Relaxed point defects in SiSeS (P21/c)

Each is one defect in a periodic cell, named by the atoms that it adds and removes. Nearby atoms may have rearranged, and its site needn't be the most stable one. Unless it was free, the lattice is the bulk crystal's, which may come from another functional.

B in place of one Si atom (BS16Se16Si15, charge -1), loosely relaxed in r2SCAN+rVV10:
48
Lattice="5.0347 -7.6851 5.6134 5.0347 7.6851 5.6134 -3.2261 0 11.9167" pbc="T T T"
Se 0.914 0.973 2.74
Si 4.388 -1.015 4.913
Se 3.258 -2.837 5.643
S 3.664 0.884 5.59
Se 3.307 4.904 5.626
S -0.251 -0.895 5.946
Si 3.588 -2.841 7.908
Si 3.596 4.871 7.876
S 2.842 -4.715 8.578
S 5.593 -2.97 8.595
Se 2.457 -0.998 8.626
Se 5.994 0.997 8.571
S 2.863 2.974 8.56
S 5.606 4.731 8.601
Se -0.663 0.978 8.893
Si 4.898 -4.928 9.189
Si 4.868 2.843 9.274
Si 2.776 -1.024 10.888
Si 2.767 6.666 10.876
S 8.855 0.956 11.291
Se 5.217 -4.881 11.471
Se 5.177 2.848 11.54
Se 1.688 -2.877 11.614
S 4.794 -0.878 11.584
S 2.041 0.868 11.571
Se 1.63 4.842 11.613
S -1.843 -0.685 11.988
Si 4.075 -6.676 12.248
Si 4.056 1.01 12.262
Si 1.982 -2.871 13.888
Si 1.95 4.88 13.879
Se 7.481 -0.999 14.228
S 1.221 -4.748 14.546
Se 4.375 1.007 14.526
S 1.234 2.968 14.542
S 3.972 -3.015 14.629
Se 0.85 -1.016 14.568
S 3.971 4.739 14.576
Si 3.242 2.846 15.243
Si 3.221 -4.909 15.335
Si 1.235 6.777 16.887
S 7.087 0.878 17.165
S 3.176 -0.881 17.541
Se 3.577 2.843 17.504
Se 3.479 -5.01 17.559
B 2.427 -6.694 18.18
Si 2.447 1.008 18.222
Se 5.888 -0.968 20.212

B in place of one Si atom (BS16Se16Si15, charge +1), loosely relaxed in r2SCAN+rVV10:
48
Lattice="5.0347 -7.6851 5.6134 5.0347 7.6851 5.6134 -3.2261 0 11.9167" pbc="T T T"
Se 0.885 0.947 2.814
Se 3.965 -3.227 5.593
S 3.748 0.629 5.619
Se 3.422 4.83 5.665
S -0.291 -0.93 6.094
B 5.272 -6.742 6.477
Si 3.662 4.863 7.927
Si 3.799 -2.903 8.042
Se 2.616 -1.027 8.478
S 2.955 2.934 8.542
S 2.922 -4.721 8.64
Se 6.076 0.962 8.597
S 5.679 4.742 8.648
S 5.745 -3.038 8.805
Se -0.816 0.992 9.047
Si 4.951 2.831 9.277
Si 4.932 -4.971 9.383
Si 9.368 -0.895 10.572
Si 2.842 -1.004 10.798
Si 2.749 6.619 10.93
Se 1.648 -2.827 11.447
S 2.088 0.886 11.434
S 8.526 0.82 11.488
Se 5.207 2.868 11.543
Se 5.224 -4.931 11.641
S 4.814 -0.881 11.595
Se 1.609 4.796 11.65
S -1.966 -0.408 11.953
Si 4.073 1.032 12.239
Si 4.012 -6.713 12.343
Si 1.909 -2.825 13.698
Si 1.864 4.873 13.918
S 1.065 -4.701 14.325
Se 7.493 -1.045 14.284
S 3.867 -3.011 14.544
Se 0.852 -0.986 14.518
Se 4.345 1.025 14.507
S 1.149 2.951 14.553
S 3.875 4.761 14.628
Si 3.001 -4.854 15.169
Si 3.171 2.836 15.232
Si 1.498 -1.04 16.682
S 7.063 0.855 17.184
S 3.446 -0.824 17.457
Se 3.479 2.874 17.499
Se 2.792 -4.649 17.57
Si 2.538 0.968 18.255
Se 5.792 -0.948 20.216

B in place of one Si atom (BS16Se16Si15, charge +3), relaxed in r2SCAN+rVV10:
48
Lattice="5.0347 -7.6851 5.6134 5.0347 7.6851 5.6134 -3.2261 0 11.9167" pbc="T T T"
B 0.379 0.338 1.113
Se 1.043 0.822 2.896
Se 4.01 -3.122 5.567
Se 3.957 4.475 5.648
S 3.508 0.635 5.658
S -0.356 -0.935 6.166
Si 5.43 1 6.497
Si 3.867 -2.94 8.031
Si 3.811 4.814 8.118
S 2.986 -4.802 8.527
Se 2.685 -1.066 8.467
Se 6.075 0.974 8.656
S 3.02 2.929 8.658
S 5.814 -3.141 8.805
S 5.79 4.713 8.846
Se -0.88 1.115 9.069
Si 4.949 -5.066 9.342
Si 5 2.809 9.474
Si 2.845 -0.993 10.778
Si 2.734 6.653 10.906
Se 1.582 -2.768 11.385
S 2.099 0.919 11.402
Se 1.488 4.851 11.497
Se 5.21 -4.948 11.604
S 8.785 0.494 11.558
S 4.797 -0.876 11.656
Se 5.268 2.844 11.71
S -1.703 -0.713 12.035
Si 4.04 1.023 12.293
Si 3.963 -6.684 12.37
Si 1.875 -2.735 13.625
Si 1.769 4.886 13.732
Se 7.588 -1.059 14.203
S 1.026 -4.584 14.302
S 3.869 -2.904 14.339
S 0.985 2.977 14.365
Se 0.857 -0.861 14.466
S 3.758 4.755 14.53
Se 4.225 1.06 14.618
Si 2.984 -4.67 15.143
Si 2.969 2.874 15.075
Si 1.408 -0.935 16.647
Si 1.457 6.684 16.711
S 7.03 0.882 17.125
Se 2.872 -4.298 17.463
S 3.341 -0.53 17.479
Se 2.85 3.209 17.548
Se 5.786 -0.938 20.19

B in place of one Si atom (BS16Se16Si15, atomic moments summing to 0.6 μB), loosely relaxed in r2SCAN+rVV10:
48
Lattice="5.0347 -7.6851 5.6134 5.0347 7.6851 5.6134 -3.2261 0 11.9167" pbc="T T T"
Se 0.886 0.955 2.762
Se 3.543 -2.977 5.647
S 3.697 0.793 5.62
Se 3.363 4.85 5.643
S -0.273 -0.934 5.989
B 5.467 -6.691 6.338
Si 3.621 4.863 7.905
Si 3.681 -2.852 7.956
S 2.873 -4.705 8.611
Se 2.537 -0.993 8.586
Se 6.029 0.995 8.591
S 2.897 2.957 8.567
S 5.629 4.743 8.637
S 5.665 -3.007 8.697
Se -0.735 0.913 8.952
Si 4.903 -4.942 9.278
Si 4.901 2.842 9.295
Si 9.415 -0.911 10.567
Si 2.816 -1.014 10.866
Si 2.745 6.631 10.894
S 8.684 0.888 11.378
S 2.066 0.874 11.533
Se 5.226 -4.925 11.55
Se 1.696 -2.863 11.562
S 4.813 -0.87 11.609
Se 5.194 2.87 11.561
Se 1.604 4.807 11.627
S -1.902 -0.545 11.934
Si 4.051 -6.719 12.277
Si 4.071 1.028 12.267
Si 1.954 -2.868 13.83
Si 1.905 4.873 13.894
Se 7.476 -1.023 14.247
S 1.148 -4.757 14.442
Se 4.366 1.027 14.532
S 3.926 -3.066 14.633
Se 0.866 -1.012 14.562
S 1.196 2.961 14.558
S 3.923 4.757 14.599
Si 3.117 -4.954 15.244
Si 3.213 2.85 15.254
Si 1.289 -1.034 16.802
S 7.075 0.854 17.174
S 3.288 -0.842 17.516
Se 3.544 2.874 17.515
Se 3.171 -4.94 17.567
Si 2.486 1.007 18.243
Se 5.813 -0.974 20.211

B in place of one Si atom (BS16Se16Si15, charge +2, atomic moments summing to 0.6 μB), loosely relaxed in r2SCAN+rVV10:
48
Lattice="5.0347 -7.6851 5.6134 5.0347 7.6851 5.6134 -3.2261 0 11.9167" pbc="T T T"
Se 0.201 0.654 2.854
Se 3.337 4.8 5.539
Se 3.546 -3.05 5.644
S 3.623 0.765 5.615
B 5.177 -6.756 6.187
S -0.056 -0.837 6.21
Si -0.901 1.031 6.878
Si 3.978 4.87 7.692
Si 3.627 -2.894 7.96
Se 5.979 0.975 8.543
S 5.928 4.68 8.477
Se 2.665 -0.96 8.594
S 3 3.226 8.586
S 2.61 -4.622 8.733
S 5.613 -3.295 8.684
Se -0.767 0.94 9.148
Si 5.022 2.887 9.281
Si 4.554 -4.944 9.509
Si 2.92 -1.003 10.888
Si 3.04 6.72 11
S 8.467 0.83 11.136
Se 1.824 4.879 11.433
S 2.185 0.919 11.463
Se 5.295 2.924 11.537
Se 1.742 -2.817 11.594
S 4.926 -0.854 11.617
Se 5.214 -4.841 11.67
S -2.085 -0.58 11.958
Si 4.175 1.059 12.231
Si 1.987 4.895 13.762
Si 1.919 -2.846 13.864
Se 8.2 -0.643 14.176
S 1.245 2.978 14.349
S 1.079 -4.754 14.419
Se 4.409 1.024 14.502
Se 0.821 -0.983 14.563
S 3.949 4.785 14.585
S 3.84 -3.063 14.798
Si 3.228 2.847 15.169
Si 2.989 -4.945 15.333
Si 1.25 -1.039 16.792
S 7.227 0.889 17.191
Se 3.493 2.863 17.438
S 3.242 -0.852 17.5
Se 2.933 -4.969 17.693
Si 2.433 1.008 18.196
Se 5.8 -0.984 20.028
Si 6.088 -0.961 22.29

Bi in place of one Se atom (BiS16Se15Si16, charge -1), relaxed in r2SCAN+rVV10:
48
Lattice="5.0347 -7.6851 5.6134 5.0347 7.6851 5.6134 -3.2261 0 11.9167" pbc="T T T"
Bi 1.1 0.631 3.252
Se 3.28 -2.786 5.635
S 3.732 0.946 5.596
Se 3.276 4.815 5.611
S -0.321 -0.879 6.083
Si 3.588 -2.786 7.917
Si 3.584 4.851 7.871
S 2.877 2.942 8.543
S 2.814 -4.639 8.576
Se 2.454 -0.919 8.599
Se 6.039 0.992 8.575
S 5.594 4.737 8.604
S 5.563 -2.91 8.66
Se -0.747 0.979 8.941
Si 4.86 -4.88 9.331
Si 4.884 2.824 9.267
Si 2.765 -0.971 10.852
Si 2.751 6.675 10.869
S 8.763 0.84 11.148
Se 5.201 2.858 11.531
Se 1.661 4.8 11.545
Se 1.656 -2.813 11.578
S 4.784 -0.856 11.56
S 2.05 0.917 11.568
Se 5.042 -4.738 11.653
S -1.815 -0.969 11.739
Si 3.994 -6.622 12.299
Si 4.068 1.03 12.259
Si -2.502 0.895 12.633
Si 2.007 -2.81 13.843
Si 1.973 4.819 13.806
Se 7.448 -1.027 14.213
S 1.246 -4.679 14.54
Se 0.877 -0.962 14.541
Se 4.396 0.996 14.521
S 1.26 2.935 14.526
S 3.992 4.707 14.511
S 4.006 -2.947 14.572
Si 3.269 2.834 15.239
Si 3.252 -4.826 15.287
Si 1.181 -0.963 16.815
Si 1.19 6.648 16.764
S 7.034 0.878 17.138
Se 3.575 -4.861 17.524
S 3.208 -0.866 17.504
Se 3.615 2.872 17.5
Si 2.513 1.021 18.228
Se 5.84 -1.06 20.117

Bi in place of one Se atom (BiS16Se15Si16, charge +1), loosely relaxed in r2SCAN+rVV10:
48
Lattice="5.0347 -7.6851 5.6134 5.0347 7.6851 5.6134 -3.2261 0 11.9167" pbc="T T T"
Bi 0.725 0.41 3.256
Si 4.321 -1.036 4.942
S 3.572 0.857 5.617
Se 3.27 4.819 5.588
Se 3.25 -2.901 5.668
S -0.14 -0.824 6.28
Si 5.614 1.008 6.277
Si 3.873 4.834 7.766
Si 3.559 -2.865 7.94
Se 5.935 0.905 8.538
S 5.87 4.574 8.453
Se 2.524 -0.969 8.632
S 2.947 3.121 8.6
S 2.69 -4.659 8.714
S 5.562 -3.107 8.668
Se -0.71 1.048 9.098
Si 4.965 2.804 9.289
Si 4.673 -4.871 9.512
Si 2.831 -0.996 10.891
S 8.647 0.83 11.024
Si 2.971 6.702 11.005
Se 1.789 4.832 11.437
S 2.132 0.92 11.536
Se 5.288 2.854 11.54
Se 1.634 -2.79 11.613
S 4.853 -0.888 11.591
S -1.897 -0.95 11.729
Se 5.085 -4.69 11.762
Si 4.14 1.016 12.252
Si 4.079 -6.583 12.468
Si 1.979 4.805 13.744
Si 1.928 -2.797 13.87
Se 8.178 -0.744 14.249
S 1.255 2.896 14.383
S 1.2 -4.691 14.546
Se 4.432 0.97 14.516
S 3.961 4.695 14.52
Se 0.804 -0.947 14.59
S 3.907 -2.888 14.68
Si 3.244 2.785 15.181
Si 3.181 -4.785 15.351
S 7.168 0.882 17.188
Se 3.498 2.84 17.449
S 3.115 -0.882 17.52
Se 3.467 -4.83 17.621
Si 2.378 -6.769 18.128
Se 5.801 -1.08 20.011
Si 6.167 -1.049 22.261

Bi in place of one Se atom (BiS16Se15Si16, charge +3), relaxed in r2SCAN+rVV10:
48
Lattice="5.0347 -7.6851 5.6134 5.0347 7.6851 5.6134 -3.2261 0 11.9167" pbc="T T T"
Bi 1.119 -0.907 3.962
Se 0.624 1.975 4.983
Se 3.158 -2.675 5.54
S 3.822 0.957 5.637
Se 3.22 4.943 5.628
S -0.282 -1.134 6.385
Si 5.268 -6.164 6.468
Si -0.84 0.996 6.571
Si 3.712 4.734 7.808
Si 3.376 -2.718 7.901
S 5.806 4.363 8.316
S 5.432 -2.981 8.389
Si 4.717 -4.998 8.543
S 2.614 -4.631 8.503
Se 2.387 -0.832 8.601
Se 6.002 0.793 8.62
S 2.883 2.972 8.609
Se -0.398 1.359 8.761
Si 4.891 2.631 9.326
Si 9.371 -0.82 10.736
Si 2.704 -0.909 10.876
S 8.444 1.068 11.126
Si 2.779 6.575 11.073
Se 1.554 -2.757 11.522
S 4.731 -0.829 11.536
Se 5.164 2.884 11.545
S 1.993 0.977 11.581
Se 1.549 4.84 11.727
Si 4.013 1.039 12.282
S -2.136 -0.485 12.652
Si 1.876 -2.767 13.76
Si 2.035 4.883 14.013
Se 8.161 -0.908 14.394
S 1.197 -4.666 14.469
S 3.883 -2.778 14.468
Se 4.342 0.914 14.527
Se 0.81 -0.842 14.586
S 4.072 4.631 14.582
S 1.236 3.03 14.692
Si 3.216 -4.689 15.157
Si 3.287 2.774 15.288
Si 1.294 -0.916 16.834
S 7.209 0.887 17.177
Se 3.471 -4.652 17.433
S 3.285 -0.931 17.521
Se 3.75 2.781 17.525
Si 2.621 0.972 18.268
Se 6.225 -0.809 20.367

Bi in place of one Se atom (BiS16Se15Si16, atomic moments summing to 0.6 μB), relaxed in r2SCAN+rVV10:
48
Lattice="5.0347 -7.6851 5.6134 5.0347 7.6851 5.6134 -3.2261 0 11.9167" pbc="T T T"
Bi 1.063 0.633 3.258
Si 4.388 -1.01 4.939
S 3.683 0.89 5.634
Se 3.287 4.791 5.615
Se 3.265 -2.845 5.656
S -0.232 -0.837 6.109
Si 3.56 -2.813 7.932
Si 3.677 4.837 7.859
S 2.749 -4.646 8.645
Se 2.47 -0.935 8.619
Se 6.021 0.954 8.567
S 2.908 2.98 8.583
S 5.697 4.661 8.552
S 5.553 -2.978 8.67
Se -0.728 0.999 9.002
Si 4.923 2.804 9.289
Si 4.757 -4.839 9.428
Si 2.788 -0.979 10.876
Si 2.835 6.673 10.895
S 8.719 0.813 11.113
Se 5.253 2.842 11.547
Se 1.729 4.795 11.517
Se 1.63 -2.793 11.602
S 4.809 -0.885 11.576
S 2.09 0.918 11.575
Se 5.028 -4.704 11.72
S -1.841 -0.969 11.749
Si 4.109 1.012 12.267
Si 4.016 -6.617 12.364
Si -2.557 0.906 12.563
Si 1.988 4.799 13.793
Si 1.976 -2.809 13.857
Se 7.662 -0.949 14.215
S 1.228 -4.688 14.545
Se 4.432 0.973 14.527
S 1.275 2.902 14.484
S 3.995 4.688 14.522
S 3.968 -2.924 14.619
Se 0.87 -0.961 14.584
Si 3.279 2.798 15.228
Si 3.227 -4.815 15.305
Si 1.171 6.616 16.729
S 7.074 0.857 17.168
S 3.186 -0.891 17.528
Se 3.588 2.849 17.493
Se 3.532 -4.843 17.556
Si 2.485 1.004 18.224
Se 5.833 -1.083 20.084

Bi in place of one Se atom (BiS16Se15Si16, charge +2, atomic moments summing to 0.7 μB), relaxed in r2SCAN+rVV10:
48
Lattice="5.0347 -7.6851 5.6134 5.0347 7.6851 5.6134 -3.2261 0 11.9167" pbc="T T T"
Bi 1.263 -0.571 4.053
Se 0.556 2.139 5.175
Se 3.285 -2.816 5.59
Se 3.271 4.947 5.626
S 3.804 0.879 5.665
S -0.353 -1.16 6.193
Si 5.33 -6.248 6.47
Si -0.903 0.939 6.576
Si 3.503 -2.801 7.891
Si 3.63 4.854 7.853
S 5.544 -3.066 8.447
S 2.695 -4.689 8.516
S 5.705 4.6 8.471
Si 4.791 -5.079 8.594
Se 2.474 -0.921 8.586
Se 6.043 0.937 8.632
S 2.894 2.995 8.568
Se -0.438 1.217 8.781
Si 4.889 2.755 9.328
Si 9.381 -0.816 10.672
Si 2.753 -0.952 10.863
Si 2.666 6.59 10.932
S 8.472 1.063 11.15
Se 1.616 -2.8 11.531
S 4.766 -0.834 11.563
S 2.01 0.929 11.553
Se 5.138 2.899 11.57
Se 1.515 4.829 11.691
Si 4.02 1.038 12.278
S -2.071 -0.524 12.445
Si 1.943 -2.799 13.774
Si 1.963 4.897 13.968
Se 7.689 -0.919 14.273
S 1.236 -4.691 14.475
S 3.961 -2.866 14.462
Se 4.335 0.975 14.538
Se 0.928 -0.88 14.611
S 3.995 4.702 14.584
S 1.204 3.023 14.657
Si 3.254 -4.757 15.171
Si 3.249 2.823 15.285
Si 1.316 -0.999 16.886
S 7.147 0.882 17.186
Se 3.499 -4.681 17.445
Se 3.671 2.857 17.531
S 3.315 -0.899 17.584
Si 2.609 1.006 18.277
Se 6.081 -0.827 20.296

V in place of one Si atom (S16Se16Si15V, charge +1), loosely relaxed in r2SCAN+rVV10:
48
Lattice="5.0347 -7.6851 5.6134 5.0347 7.6851 5.6134 -3.2261 0 11.9167" pbc="T T T"
Se 0.927 0.953 2.988
Si 4.394 -1.015 4.924
Si 4.369 6.653 4.89
Se 3.291 -2.877 5.626
S 3.649 0.871 5.609
Se 3.277 4.84 5.661
S -0.236 -0.866 5.923
Si 3.589 -2.838 7.886
Si 3.593 4.868 7.938
S 2.826 -4.714 8.611
S 5.617 -3.004 8.58
Se 2.487 -0.993 8.606
Se 5.994 0.995 8.576
S 2.865 2.973 8.592
S 5.604 4.743 8.634
Se -0.621 0.992 8.905
Si 4.822 -4.828 9.325
Si 4.88 2.835 9.303
Si 2.781 -1.014 10.876
Si 2.768 6.698 10.873
S 8.684 0.897 11.213
Se 5.198 -4.822 11.564
Se 1.633 -2.848 11.584
S 4.787 -0.892 11.6
S 2.051 0.881 11.551
Se 5.193 2.845 11.565
Se 1.646 4.858 11.595
S -1.809 -0.927 11.839
Si 4.073 -6.674 12.26
Si 4.06 1.006 12.274
V -2.568 0.933 12.617
Si 1.958 -2.831 13.846
Si 1.988 4.86 13.85
Se 7.475 -0.98 14.223
S 1.244 -4.74 14.534
S 3.981 -2.959 14.539
Se 4.359 0.99 14.541
S 1.228 2.993 14.55
Se 0.841 -0.998 14.577
S 3.996 4.724 14.55
Si 3.264 -4.859 15.191
Si 3.249 2.837 15.253
S 7.089 0.904 17.189
Se 3.586 -4.873 17.49
S 3.18 -0.874 17.542
Se 3.559 2.86 17.514
Si 2.442 1.015 18.227
Se 5.899 -0.955 20.172

V in place of one Si atom (S16Se16Si15V, charge -1, atomic moments summing to 1.8 μB), loosely relaxed in r2SCAN+rVV10:
48
Lattice="5.0347 -7.6851 5.6134 5.0347 7.6851 5.6134 -3.2261 0 11.9167" pbc="T T T"
Se 1.012 0.988 3.117
Si 4.378 -1.01 4.917
Si 4.374 6.64 4.926
Se 3.288 -2.865 5.646
S 3.651 0.885 5.602
Se 3.225 4.771 5.632
S -0.238 -0.855 6.002
V 5.661 -6.658 6.333
Si 3.624 -2.856 7.913
Si 3.575 4.827 7.868
S 2.894 -4.735 8.599
S 5.62 -2.966 8.642
Se 2.48 -1.006 8.597
Se 6.011 0.996 8.556
S 2.857 2.941 8.599
S 5.593 4.711 8.583
Se -0.68 1.021 8.948
Si 4.913 -4.881 9.346
Si 4.875 2.827 9.284
Si 2.776 -1.003 10.86
Si 2.802 6.681 10.869
S 8.554 0.775 11.154
Se 5.199 2.847 11.547
Se 5.117 -4.775 11.625
Se 1.62 -2.816 11.575
S 4.794 -0.877 11.557
S 2.058 0.891 11.55
Se 1.675 4.841 11.563
S -1.911 -1.054 11.914
Si 4.051 -6.65 12.303
Si 4.071 1.01 12.256
Si 1.974 -2.804 13.835
Si 1.968 4.847 13.83
Se 7.528 -0.992 14.216
S 3.997 -2.889 14.487
Se 4.379 0.98 14.521
S 1.245 2.944 14.51
S 3.993 4.698 14.515
S 1.277 -4.683 14.553
Se 0.819 -0.985 14.572
Si 3.25 2.828 15.224
Si 3.301 -4.767 15.282
S 7.083 0.876 17.167
Se 3.647 -4.705 17.485
S 3.169 -0.875 17.529
Se 3.558 2.854 17.488
Si 2.442 1.015 18.214
Se 5.871 -1.029 20.166

V in place of one Si atom (S16Se16Si15V, charge -3, atomic moments summing to 1.8 μB), loosely relaxed in r2SCAN+rVV10:
48
Lattice="5.0347 -7.6851 5.6134 5.0347 7.6851 5.6134 -3.2261 0 11.9167" pbc="T T T"
Se 1.142 0.763 3.216
Si 4.162 -0.974 4.749
Se 2.916 -2.669 5.358
S 3.568 0.987 5.502
Se 3.232 4.75 5.73
S -0.32 -0.847 6.166
Si 5.556 1.022 6.225
V 5.129 -6.438 6.68
Si 4.451 -2.746 7.527
Si 3.646 4.884 7.925
S 3.604 -4.832 8.096
Se 5.943 0.999 8.489
Se 2.607 -1.27 8.562
S 2.88 3.025 8.676
S 5.656 4.755 8.657
S 6.284 -3.185 9.054
Se -0.855 1.018 9.092
Si 4.914 2.864 9.306
Si 5.297 -4.954 9.429
Si 9.295 -0.989 10.609
Si 2.866 -1.046 10.724
Si 2.759 6.704 10.955
S 8.204 0.715 11.144
S 2.149 0.881 11.429
Se 1.691 -2.836 11.538
S 4.846 -0.909 11.604
Se 5.25 2.844 11.566
Se 1.64 4.842 11.616
Se 5.029 -4.784 11.722
S -2.097 -0.753 12.049
Si 4.109 0.988 12.224
Si 3.963 -6.626 12.429
Si 1.943 -2.767 13.795
Si 1.909 4.87 13.885
Se 7.566 -0.944 14.301
Se 0.894 -0.843 14.364
S 1.165 -4.632 14.499
Se 4.409 1.029 14.502
S 1.232 2.938 14.516
S 3.923 -2.936 14.578
S 3.941 4.743 14.553
Si 3.241 2.843 15.219
Si 3.115 -4.761 15.392
S 7.007 0.886 17.236
S 3.006 -0.838 17.396
Se 3.532 2.848 17.477
Se 3.246 -4.602 17.612
Se 5.798 -1.017 20.207

V in place of one Si atom (S16Se16Si15V, charge -2, atomic moments summing to 2.5 μB), loosely relaxed in r2SCAN+rVV10:
48
Lattice="5.0347 -7.6851 5.6134 5.0347 7.6851 5.6134 -3.2261 0 11.9167" pbc="T T T"
Se 1.14 1.085 3.102
Si 4.37 -1.009 4.919
Si 4.312 6.618 4.928
S 3.65 0.888 5.598
Se 3.212 4.673 5.617
Se 3.294 -2.868 5.667
S -0.205 -0.823 6.047
V 5.375 -6.51 6.313
Si 3.59 4.807 7.829
Si 3.637 -2.859 7.94
Se 6.025 0.989 8.529
S 2.954 -4.761 8.584
Se 2.449 -1.028 8.617
S 2.86 2.94 8.611
S 5.612 4.681 8.551
S 5.617 -2.922 8.679
Se -0.695 1.04 8.977
Si 4.883 2.815 9.265
Si 4.991 -4.891 9.368
Si 2.767 -1.006 10.875
Si 2.857 6.675 10.871
S 8.265 0.638 11.047
S 4.797 -0.886 11.538
Se 5.212 2.841 11.53
Se 1.731 4.816 11.52
Se 1.604 -2.809 11.598
S 2.071 0.895 11.568
Se 5.056 -4.715 11.665
S -2.023 -1.006 11.943
Si 4.093 1.002 12.246
Si 4.051 -6.62 12.335
Si 1.975 4.824 13.798
Si 1.98 -2.801 13.861
Se 7.625 -0.97 14.209
S 4.001 -2.853 14.484
Se 4.428 0.978 14.506
S 1.285 2.904 14.479
S 4.008 4.685 14.487
S 1.309 -4.669 14.612
Se 0.795 -0.987 14.579
Si 3.28 2.821 15.206
Si 3.345 -4.722 15.371
S 7.099 0.859 17.16
Se 3.726 -4.682 17.529
S 3.167 -0.877 17.513
Se 3.568 2.849 17.474
Si 2.441 1.013 18.196
Se 5.834 -1.102 20.138

V in place of one Si atom (S16Se16Si15V, atomic moments summing to 0.9 μB), loosely relaxed in r2SCAN+rVV10:
48
Lattice="5.0347 -7.6851 5.6134 5.0347 7.6851 5.6134 -3.2261 0 11.9167" pbc="T T T"
Se 0.891 0.907 3.065
Si 4.388 -1.014 4.917
Si 4.383 6.661 4.914
Se 3.299 -2.877 5.633
S 3.65 0.877 5.601
Se 3.286 4.8 5.641
S -0.253 -0.878 5.978
V 5.671 -6.664 6.342
Si 3.618 -2.85 7.897
Si 3.583 4.85 7.901
S 2.865 -4.72 8.607
S 5.636 -3.003 8.596
Se 2.5 -0.999 8.599
Se 6.001 1.001 8.569
S 2.861 2.958 8.591
S 5.594 4.738 8.622
Se -0.638 1.002 8.918
Si 4.875 -4.865 9.328
Si 4.874 2.836 9.295
Si 2.781 -1.011 10.867
Si 2.773 6.685 10.875
S 8.627 0.839 11.199
S 2.052 0.882 11.549
Se 5.174 -4.809 11.588
Se 1.63 -2.837 11.575
S 4.791 -0.883 11.583
Se 5.189 2.846 11.557
Se 1.648 4.844 11.58
S -1.848 -0.916 11.883
Si 4.064 -6.666 12.275
Si 4.061 1.009 12.268
Si 1.967 -2.818 13.835
Si 1.968 4.86 13.842
Se 7.48 -0.999 14.223
S 1.266 -4.714 14.537
S 3.99 -2.92 14.509
Se 4.36 0.988 14.535
S 1.23 2.972 14.532
S 3.983 4.721 14.542
Se 0.829 -0.994 14.572
Si 3.29 -4.817 15.217
Si 3.244 2.838 15.241
S 7.087 0.894 17.175
Se 3.64 -4.809 17.463
S 3.175 -0.872 17.539
Se 3.561 2.856 17.503
Si 2.44 1.017 18.222
Se 5.882 -0.988 20.176

Mn in place of one Si atom (MnS16Se16Si15, charge +3, atomic moments summing to 2 μB), loosely relaxed in r2SCAN+rVV10:
48
Lattice="5.0347 -7.6851 5.6134 5.0347 7.6851 5.6134 -3.2261 0 11.9167" pbc="T T T"
Se 0.718 0.789 2.953
S 3.531 0.849 5.479
Se 3.322 -2.929 5.572
Se 3.269 4.791 5.643
S -0.156 -0.901 5.991
Si 5.521 1.015 6.233
Mn 5.607 -6.705 6.296
Si -0.888 0.996 6.668
Si 3.776 -2.855 7.795
Si 3.614 4.866 7.896
S 5.78 -3.131 8.494
S 2.855 -4.601 8.614
Se 2.908 -0.838 8.604
Se 5.621 0.839 8.58
S 5.619 4.625 8.605
S 2.73 3.086 8.681
Se -0.581 0.988 8.929
Si 4.849 -4.86 9.319
Si 4.728 2.851 9.391
Si 9.325 -1.025 10.484
Si 2.859 6.688 10.919
Si 2.947 -1.011 10.952
S 8.597 0.853 11.254
Se 5.282 -4.848 11.545
Se 1.77 -2.872 11.497
S 2.135 0.866 11.554
Se 5.172 2.905 11.617
Se 1.719 4.834 11.602
S 4.914 -0.863 11.749
S -1.905 -0.866 11.814
Si 4.107 1.035 12.369
Si 1.971 -2.839 13.788
Si 1.939 4.902 13.89
Se 7.649 -0.875 14.232
S 1.252 -4.763 14.434
Se 0.821 -1.002 14.48
S 1.206 2.996 14.532
S 3.968 -2.953 14.564
Se 4.369 1.038 14.632
S 3.927 4.794 14.672
Si 3.25 -4.874 15.151
Si 3.202 2.871 15.309
Si 1.117 -1.032 16.744
S 7.168 0.895 17.193
Se 3.485 -4.877 17.48
S 3.1 -0.859 17.522
Se 3.44 2.887 17.597
Se 5.811 -0.925 20.155

Mn in place of one Si atom (MnS16Se16Si15, charge +1, atomic moments summing to 2.1 μB), loosely relaxed in r2SCAN+rVV10:
48
Lattice="5.0347 -7.6851 5.6134 5.0347 7.6851 5.6134 -3.2261 0 11.9167" pbc="T T T"
Se 0.899 0.926 2.944
Si 4.395 -1.016 4.922
Si 4.379 6.655 4.907
Se 3.295 -2.881 5.619
S 3.65 0.867 5.611
Se 3.286 4.826 5.651
S -0.243 -0.886 5.924
Si 3.589 -2.843 7.881
Si 3.604 4.865 7.92
S 2.817 -4.713 8.607
S 5.62 -3.022 8.568
Se 2.498 -0.991 8.602
Se 5.993 0.992 8.588
S 2.868 2.979 8.599
S 5.614 4.742 8.627
Se -0.623 0.98 8.908
Si 4.817 -4.849 9.299
Si 4.884 2.841 9.308
Si 2.79 -1.013 10.875
S 8.712 0.881 11.235
Se 5.244 -4.874 11.533
S 2.051 0.878 11.549
Se 1.649 -2.853 11.582
S 4.792 -0.886 11.609
Se 5.193 2.849 11.571
Se 1.633 4.851 11.599
S -1.841 -0.875 11.892
Si 4.075 -6.691 12.257
Si 4.057 1.012 12.279
Si 1.955 -2.826 13.844
Si 1.972 4.874 13.859
Se 7.486 -0.98 14.216
S 1.237 -4.736 14.528
S 3.98 -2.965 14.543
Se 4.353 1 14.549
S 1.218 2.997 14.549
Se 0.84 -0.99 14.573
S 3.975 4.746 14.584
Si 3.256 -4.869 15.176
Si 3.236 2.844 15.259
Si 7.795 -0.996 16.48
S 7.092 0.899 17.184
Se 3.593 -4.859 17.485
S 3.179 -0.875 17.547
Se 3.553 2.861 17.52
Mn 2.473 -6.675 18.222
Si 2.443 1.014 18.235
Se 5.898 -0.943 20.183
